Relaxed crystal structures

ZrWTe4 (P-6m2), relaxed in r2SCAN+rVV10:
{"group": "P-6m2", "cell": {"a": 3.729, "c": 14.069}, "sites": [["Zr", "1a", 0, 0, 0], ["W", "1d", "1/3", "2/3", 0.5], ["Te", "2g", 0, 0, 0.3772], ["Te", "2i", "2/3", "1/3", 0.1356]]}

ZrWTe4 (C2/m), relaxed in r2SCAN+rVV10:
{"group": "C2/m", "cell": {"a": 15.823, "b": 3.69, "c": 13.31, "beta": 116.91}, "sites": [["W", "4i", 0.2542, 0, 0.9161], ["Zr", "4i", 0.7462, 0, 0.6283], ["Te", "4i", 0.8905, 0, 0.0324], ["Te", "4i", 0.3693, 0, 0.794], ["Te", "4i", 0.8837, 0, 0.5337], ["Te", "4i", 0.3655, 0, 0.2496]]}

ZrWTe4 (C2/m), relaxed in r2SCAN+rVV10:
{"group": "C2/m", "cell": {"a": 13.077, "b": 15.09, "c": 9.542, "beta": 133.07}, "sites": [["W", "4g", 0, 0.0927, 0], ["W", "4i", 0.2149, 0, 0.0064], ["Zr", "4g", 0, 0.3751, 0], ["Zr", "4e", 0.25, 0.25, 0], ["Te", "4i", 0.2258, 0, 0.2951], ["Te", "8j", 0.2002, 0.2396, 0.2487], ["Te", "4i", 0.7232, 0, 0.2409], ["Te", "8j", 0.4503, 0.1182, 0.2524], ["Te", "8j", 0.4721, 0.3798, 0.259]]}

ZrWTe4 (P312), relaxed in r2SCAN+rVV10:
{"group": "P312", "cell": {"a": 7.011, "c": 48.904}, "sites": [["Zr", "2g", 0, 0, 0.0684], ["Zr", "2h", "1/3", "2/3", 0.0684], ["Zr", "2i", "2/3", "1/3", 0.0684], ["Zr", "2g", 0, 0, 0.2045], ["Zr", "2h", "1/3", "2/3", 0.2053], ["Zr", "2i", "2/3", "1/3", 0.2055], ["Te", "6l", 0.6667, 0, 0.0327], ["Te", "6l", 0.3333, 0, 0.104], ["Te", "6l", 0.6651, 0.0002, 0.1694], ["Te", "6l", 0.3304, -0.0004, 0.2407], ["Te", "2g", 0, 0, 0.3168], ["Te", "6l", 0.502, -0.0001, 0.3171], ["W", "2i", "2/3", "1/3", 0.3541], ["W", "6l", 0.165, 0.3326, 0.354], ["Te", "2g", 0, 0, 0.3912], ["Te", "6l", 0.501, -0.0001, 0.3911], ["Te", "2i", "2/3", "1/3", 0.4629], ["Te", "6l", 0.1667, 0.3333, 0.4629], ["W", "1b", 0, 0, 0.5], ["W", "3k", 0.5, 0.5, 0.5]]}

ZrWTe4 (P-1), relaxed in r2SCAN+rVV10:
{"group": "P-1", "cell": {"a": 6.959, "b": 7.096, "c": 48.95, "alpha": 91.56, "beta": 89.6, "gamma": 119.36}, "sites": [["W", "2i", 0.2141, 0.1784, 0.0022], ["W", "2i", 0.7141, 0.1784, 0.0022], ["W", "2i", 0.5397, 0.344, 0.1502], ["W", "2i", 0.0402, 0.3446, 0.1503], ["W", "2i", 0.4678, 0.6997, 0.146], ["W", "2i", 0.9678, 0.6995, 0.146], ["Zr", "2i", 0.4997, 0.9559, 0.2959], ["Zr", "2i", 0.8313, 0.6229, 0.2957], ["Zr", "2i", 0.1643, 0.2881, 0.2957], ["Zr", "2i", 0.4997, 0.9852, 0.4319], ["Zr", "2i", 0.833, 0.6519, 0.4319], ["Zr", "2i", 0.1663, 0.3185, 0.4319], ["Te", "2i", 0.4138, 0.5806, 0.0301], ["Te", "2i", 0.9139, 0.5806, 0.0301], ["Te", "2i", 0.4177, 0.0896, 0.0428], ["Te", "2i", 0.9177, 0.0896, 0.0428], ["Te", "2i", 0.1638, 0.089, 0.118], ["Te", "2i", 0.664, 0.0891, 0.118], ["Te", "2i", 0.844, 0.955, 0.1782], ["Te", "2i", 0.3438, 0.9551, 0.1786], ["Te", "2i", 0.3415, 0.4502, 0.1908], ["Te", "2i", 0.8399, 0.4494, 0.1907], ["Te", "2i", 0.6669, 0.5938, 0.1054], ["Te", "2i", 0.1669, 0.5938, 0.1054], ["Te", "2i", 0.8323, 0.9481, 0.2601], ["Te", "2i", 0.1667, 0.6163, 0.2605], ["Te", "2i", 0.4982, 0.2795, 0.2603], ["Te", "2i", 0.1653, 0.9632, 0.3311], ["Te", "2i", 0.498, 0.629, 0.3311], ["Te", "2i", 0.8323, 0.2978, 0.3311], ["Te", "2i", 0.8333, 0.9775, 0.3965], ["Te", "2i", 0.1666, 0.6442, 0.3965], ["Te", "2i", 0.5, 0.3109, 0.3965], ["Te", "2i", 0.1661, 0.9929, 0.4673], ["Te", "2i", 0.4994, 0.6596, 0.4673], ["Te", "2i", 0.8328, 0.3262, 0.4673]]}

ZrWTe4 (P-1), relaxed in r2SCAN+rVV10:
{"group": "P-1", "cell": {"a": 6.947, "b": 7.096, "c": 50.057, "alpha": 88.6, "beta": 89.38, "gamma": 119.31}, "sites": [["W", "2i", 0.2135, 0.1774, 0.0021], ["W", "2i", 0.7139, 0.1782, 0.002], ["W", "2i", 0.3228, 0.3012, 0.291], ["W", "2i", 0.8234, 0.302, 0.2909], ["W", "2i", 0.8958, 0.9463, 0.2869], ["W", "2i", 0.3956, 0.9458, 0.2869], ["Zr", "2i", 0.0558, 0.564, 0.1445], ["Zr", "2i", 0.3903, 0.2323, 0.1445], ["Zr", "2i", 0.7213, 0.8959, 0.1444], ["Zr", "2i", 0.8428, 0.6846, 0.4335], ["Zr", "2i", 0.1782, 0.3525, 0.4333], ["Zr", "2i", 0.5112, 0.0177, 0.4333], ["Te", "2i", 0.4052, 0.5648, 0.0295], ["Te", "2i", 0.905, 0.5649, 0.0298], ["Te", "2i", 0.4074, 0.07, 0.0417], ["Te", "2i", 0.9065, 0.0707, 0.0417], ["Te", "2i", 0.3989, 0.5735, 0.1096], ["Te", "2i", 0.7329, 0.2409, 0.1098], ["Te", "2i", 0.0659, 0.9065, 0.11], ["Te", "2i", 0.7128, 0.5547, 0.1793], ["Te", "2i", 0.0457, 0.2217, 0.1789], ["Te", "2i", 0.3786, 0.8872, 0.1791], ["Te", "2i", 0.5145, 0.6886, 0.3184], ["Te", "2i", 0.0146, 0.6886, 0.3188], ["Te", "2i", 0.7041, 0.5589, 0.2595], ["Te", "2i", 0.2045, 0.5591, 0.2591], ["Te", "2i", 0.5171, 0.1946, 0.3307], ["Te", "2i", 0.0156, 0.1938, 0.3306], ["Te", "2i", 0.7021, 0.0538, 0.2472], ["Te", "2i", 0.2028, 0.053, 0.2472], ["Te", "2i", 0.5154, 0.6944, 0.3985], ["Te", "2i", 0.8494, 0.3628, 0.3987], ["Te", "2i", 0.1809, 0.0262, 0.3989], ["Te", "2i", 0.1721, 0.6755, 0.468], ["Te", "2i", 0.5051, 0.341, 0.468], ["Te", "2i", 0.8394, 0.0097, 0.468]]}

ZrWTe4 (Cm), relaxed in r2SCAN+rVV10:
{"group": "Cm", "cell": {"a": 15.192, "b": 11.275, "c": 6.592, "beta": 115.12}, "sites": [["W", "2a", 0, 0, 0.0855], ["W", "4b", 0.0088, 0.1319, 0.4591], ["Zr", "4b", 0.0047, 0.3218, 0.0255], ["Zr", "2a", 0.5067, 0, 0.527], ["Te", "2a", 0.1581, 0, 0.4752], ["Te", "4b", 0.1366, 0.3183, 0.4864], ["Te", "4b", 0.1199, 0.1467, 0.9398], ["Te", "2a", 0.638, 0, 0.9946], ["Te", "2a", 0.8926, 0, 0.5935], ["Te", "4b", 0.8857, 0.3124, 0.5515], ["Te", "4b", 0.8616, 0.1608, 0.052], ["Te", "2a", 0.3743, 0, 0.0578]]}

ZrWTe4 (C2/m), no spin, relaxed in r2SCAN+rVV10:
{"group": "C2/m", "cell": {"a": 15.638, "b": 3.703, "c": 26.644, "beta": 116.86}, "sites": [["W", "4i", 0.7401, 0, 0.9222], ["W", "4i", 0.2547, 0, 0.8421], ["Zr", "4i", 0.7485, 0, 0.6957], ["Zr", "4i", 0.2519, 0, 0.5663], ["Te", "4i", 0.3512, 0, 0.0075], ["Te", "4i", 0.8926, 0, 0.9015], ["Te", "4i", 0.3686, 0, 0.7799], ["Te", "4i", 0.8834, 0, 0.6476], ["Te", "4i", 0.38, 0, 0.514], ["Te", "4i", 0.8833, 0, 0.384], ["Te", "4i", 0.3633, 0, 0.2419], ["Te", "4i", 0.8968, 0, 0.1353]]}

ZrWTe4 (P-1), relaxed in r2SCAN+rVV10:
{"group": "P-1", "cell": {"a": 6.523, "b": 7.828, "c": 29.078, "alpha": 88.42, "beta": 83.88, "gamma": 67.41}, "sites": [["Zr", "2i", 0.2357, 0.2698, 0.2663], ["Zr", "2i", 0.2447, 0.1189, 0.3996], ["Zr", "2i", 0.2513, 0.9615, 0.5338], ["Zr", "2i", 0.2604, 0.8041, 0.6679], ["W", "2i", 0.3011, 0.3902, 0.144], ["W", "2i", 0.3128, 0.4884, 0.0293], ["W", "2i", 0.325, 0.5862, 0.9142], ["W", "2i", 0.334, 0.6797, 0.8019], ["Te", "2i", 0.1429, 0.118, 0.1875], ["Te", "2i", 0.1576, 0.2297, 0.0753], ["Te", "2i", 0.1697, 0.3291, 0.9597], ["Te", "2i", 0.1823, 0.4258, 0.8434], ["Te", "2i", 0.1987, 0.9512, 0.3157], ["Te", "2i", 0.2089, 0.7986, 0.4484], ["Te", "2i", 0.2177, 0.6428, 0.5823], ["Te", "2i", 0.2345, 0.5023, 0.7217], ["Te", "2i", 0.2679, 0.5927, 0.221], ["Te", "2i", 0.2774, 0.4371, 0.3511], ["Te", "2i", 0.2788, 0.7062, 0.1028], ["Te", "2i", 0.2914, 0.8038, 0.9869], ["Te", "2i", 0.2876, 0.2802, 0.4849], ["Te", "2i", 0.2965, 0.1259, 0.6184], ["Te", "2i", 0.3107, 0.9849, 0.7499], ["Te", "2i", 0.3098, 0.903, 0.8716]]}
